Relaxed surfaces of CuHg2InSe4 (Cm)

Miller indices refer to the conventional cell with roughly a = 15.9 Å, b = 4.3 Å, c = 7.4 Å, beta = 117.8°. A slab's termination, or an adsorbate's site, needn't be the most stable one. Unless it was free, the lattice is the bulk crystal's, which may come from another functional.

A (20-1) slab (4 Cu, 8 Hg, 4 In and 16 Se atoms), relaxed in r2SCAN+rVV10 with the first 12 atoms held:
32
Lattice="8.1246 0 0 -2.1674 8.108 0 0 0 27.1815" pbc="T T F"
Se 0.45 0.12 11.528
Se -0.634 4.174 11.528
Se 3.421 3.086 11.898
Se 2.337 7.14 11.898
Hg 4.113 1.099 13.591
Hg 3.029 5.153 13.591
Cu 7 4.043 13.949
Cu 5.917 8.097 13.949
Se 6.505 1.739 14.48
Se 5.421 5.793 14.48
Se 2.034 0.544 15.036
Se 0.951 4.598 15.036
Hg 6.417 6.052 7.979
Se 1.534 2.368 8.074
Cu 1.649 4.657 8.143
Se 0.682 6.75 8.142
Se 5.972 1.617 8.241
Cu 3.723 1.778 8.262
Se 4.081 5.443 8.5
Hg 4.04 7.788 9.925
Hg 5.272 3.443 9.995
In 1.223 2.488 10.614
In 0.137 6.56 10.734
Hg 2.045 2.737 16.506
Hg 1.035 6.774 16.505
In 6.045 1.679 17.022
In 5.006 5.61 17.023
Se 4.186 3.287 17.947
Se 3.22 7.373 17.908
Se -0.903 5.919 18.448
Se -0.023 2.519 18.464
Hg 0.693 0.184 18.605

A (20-1) slab (2 Cu, 4 Hg, 2 In and 8 Se atoms), relaxed in r2SCAN+rVV10 with the first 6 atoms held:
16
Lattice="4.1963 0 0 2.0982 7.849 0 0 0 26.5988" pbc="T T F"
Se 4.196 6.733 11.019
Se 4.196 2.106 11.575
Hg 2.098 2.735 13.008
In 4.196 6.329 13.591
Se 2.098 4.948 14.488
Se 2.098 0.735 14.858
Se 2.098 7.782 7.922
Se 2.098 3.872 8.345
In 2.098 1.355 8.481
Hg 4.196 4.302 9.985
Cu 4.196 0.021 10.354
Hg 4.196 2.003 16.165
Hg 4.196 7.596 17.471
Cu 2.098 4.953 17.636
Se 4.196 3.912 17.73
Se 2.098 7.023 18.744

A (010) slab (5 Cu, 10 Hg, 5 In and 20 Se atoms), relaxed in r2SCAN+rVV10:
40
Lattice="7.25 0 0 0.0401 13.9026 0 0 0 22.7327" pbc="T T F"
Se 0.229 11.546 6.806
Se 7.221 4.343 6.901
Se 4.831 0.66 7.098
Se 4.47 7.754 7.131
Hg 5.523 10.071 7.27
Hg 4.985 3.105 7.735
In 6.643 6.617 7.801
Cu 6.896 13.59 7.77
Hg 1.188 3.355 9.117
Hg 1.057 10.736 9.136
Se 3.685 11.256 9.113
Se 3.516 4.635 9.216
In 3.583 13.867 9.232
Se 1.036 0.746 9.32
Cu 3.642 7.049 9.266
Se 1.193 7.81 9.26
Cu 7.221 0.026 11.366
Se 4.894 0.818 11.366
Hg 4.544 3.495 11.366
Se 7.162 4.365 11.366
In 7.103 6.976 11.366
Se 4.591 7.738 11.366
Hg 4.81 10.397 11.366
Se 7.219 11.517 11.366
Se 1.036 0.746 13.413
Se 3.516 4.635 13.516
Cu 3.642 7.049 13.467
Se 1.193 7.81 13.473
In 3.583 13.867 13.501
Hg 1.188 3.355 13.616
Hg 1.057 10.736 13.597
Se 3.685 11.256 13.62
In 6.643 6.617 14.932
Hg 4.985 3.105 14.997
Cu 6.896 13.59 14.963
Hg 5.523 10.071 15.463
Se 4.831 0.66 15.635
Se 4.47 7.754 15.602
Se 7.221 4.343 15.832
Se 0.229 11.546 15.927

A (11-1) slab (3 Cu, 6 Hg, 3 In and 12 Se atoms), relaxed in r2SCAN+rVV10 with the first 8 atoms held:
24
Lattice="8.1067 0 0 -3.7966 7.183 0 0 0 22.9425" pbc="T T F"
Hg 5.151 2.039 10.802
Se -3.048 6.972 10.809
Se 2.756 3.191 10.947
Hg -0.975 5.362 10.987
In 3.245 5.572 12.045
Cu 1.118 1.771 12.141
Se -0.93 3.035 12.127
Se 0.995 6.846 12.087
Se 1.538 1.489 7.203
Se 3.794 5.272 7.19
Hg 3.786 0.567 7.833
Hg 5.707 3.758 7.793
Se 6.164 1.305 8.414
In 2.08 3.734 8.411
Se -0.136 5.101 8.383
Cu -3.65 7.181 8.489
Se 2.098 1.748 14.369
Se 4.028 5.052 14.5
Hg -1.439 3.82 14.589
Hg 4.247 0.031 14.763
In -0.017 0.449 14.945
Cu 1.925 4.018 15.073
Se 6.078 1.545 15.984
Se 0.153 5.069 16.148

A (31-3) slab (5 Cu, 10 Hg, 5 In and 20 Se atoms), relaxed in r2SCAN+rVV10 with the first 8 atoms held:
40
Lattice="10.0467 0 0 0.4419 10.0515 0 0 0 23.037" pbc="T T F"
Se 1.48 0.378 11.371
Hg 8.538 3.516 11.358
In 7.877 7.666 11.415
Se 6.061 9.506 11.487
Cu 2.655 2.478 11.58
Se 1.002 4.228 11.556
Se 6.605 5.329 11.61
Hg 3.595 8.422 11.679
Se 6.459 9.38 6.927
Se 1.252 0.092 7.207
Se 0.903 4.459 7.21
Se 6.574 5.488 7.254
Hg 4.024 9.164 7.414
Hg 8.439 3.882 7.827
Cu 7.488 7.541 7.97
In 1.908 2.354 8.179
Hg 6.068 0.668 9.137
Se 3.436 7.075 9.308
Se 9.375 7.994 9.337
Cu 0.19 0.141 9.355
Se 8.464 1.778 9.369
In 5.15 5.15 9.378
Hg 0.991 5.937 9.51
Se 4.085 2.676 9.557
Se 4.331 2.946 13.302
In 9.911 0.039 13.393
Hg 1.099 6.045 13.506
Se 8.357 2.081 13.674
Cu 5.399 5.146 13.694
Se 3.619 6.781 13.691
Se 9.107 7.772 13.749
Hg 5.959 0.908 13.903
In 2.213 2.563 14.615
Cu 7.111 7.42 15.225
Hg 3.99 8.891 15.205
Hg 8.757 4.372 15.546
Se 1.374 0.311 15.551
Se 6.476 5.273 15.774
Se 1.208 4.536 15.871
Se 6.329 9.463 16.004
